Relaxed structures: Cu9Al4 with Au on 4 of 36 Cu sites and Zn on 6 of 16 Al sites

The cell and atoms relaxed within their starting symmetry. The learned potential PET-MAD chose the sites of any additives.

The crystal (Al10Au4Cu32Zn6), relaxed in r2SCAN:
52
Lattice="8.7195 0.0621 0.0458 0.0621 8.718 0.0505 0.0457 0.0505 8.7352" pbc="T T T"
Cu 5.563 0.052 0.044
Cu 0.05 5.555 0.043
Au 2.796 2.769 0.332
Cu 6.018 6.012 0.331
Zn 0.92 0.924 0.916
Zn 7.712 7.698 1.002
Cu 4.462 4.455 1.385
Cu 7.219 1.49 1.472
Cu 1.498 7.223 1.484
Al 4.112 7.07 1.646
Al 7.065 4.101 1.651
Al 4.789 1.791 1.806
Zn 1.78 4.796 1.796
Au 2.769 0.323 2.78
Au 0.309 2.763 2.796
Cu 8.462 6.01 2.765
Cu 6.018 8.457 2.764
Cu 5.939 5.94 2.905
Cu 3.008 3.02 3.01
Cu 8.658 8.655 3.046
Cu 5.396 3.577 3.572
Cu 3.564 5.412 3.566
Al 7.031 1.662 4.079
Al 1.657 7.044 4.09
Cu 4.461 1.393 4.451
Cu 1.386 4.463 4.457
Cu 7.526 4.518 4.498
Cu 4.516 7.533 4.499
Al 7.133 7.132 4.694
Zn 1.864 1.869 4.845
Cu 3.589 3.598 5.409
Cu 5.399 5.408 5.417
Au 0.047 0.051 5.526
Cu 5.967 0.317 6.039
Cu 5.96 2.913 5.957
Cu 8.495 2.854 6.014
Cu 0.311 5.967 6.045
Cu 2.908 5.964 5.959
Cu 2.853 8.5 6.019
Al 4.107 1.677 7.075
Al 1.677 4.111 7.087
Al 7.161 4.7 7.193
Al 4.696 7.166 7.197
Cu 1.502 1.507 7.272
Cu 7.242 7.247 7.289
Cu 4.513 4.516 7.543
Zn 7.66 1.101 7.727
Zn 1.106 7.654 7.734
Cu 5.984 2.803 8.496
Cu 2.807 5.985 8.507
Cu 8.685 3.16 8.691
Cu 3.16 8.69 8.697
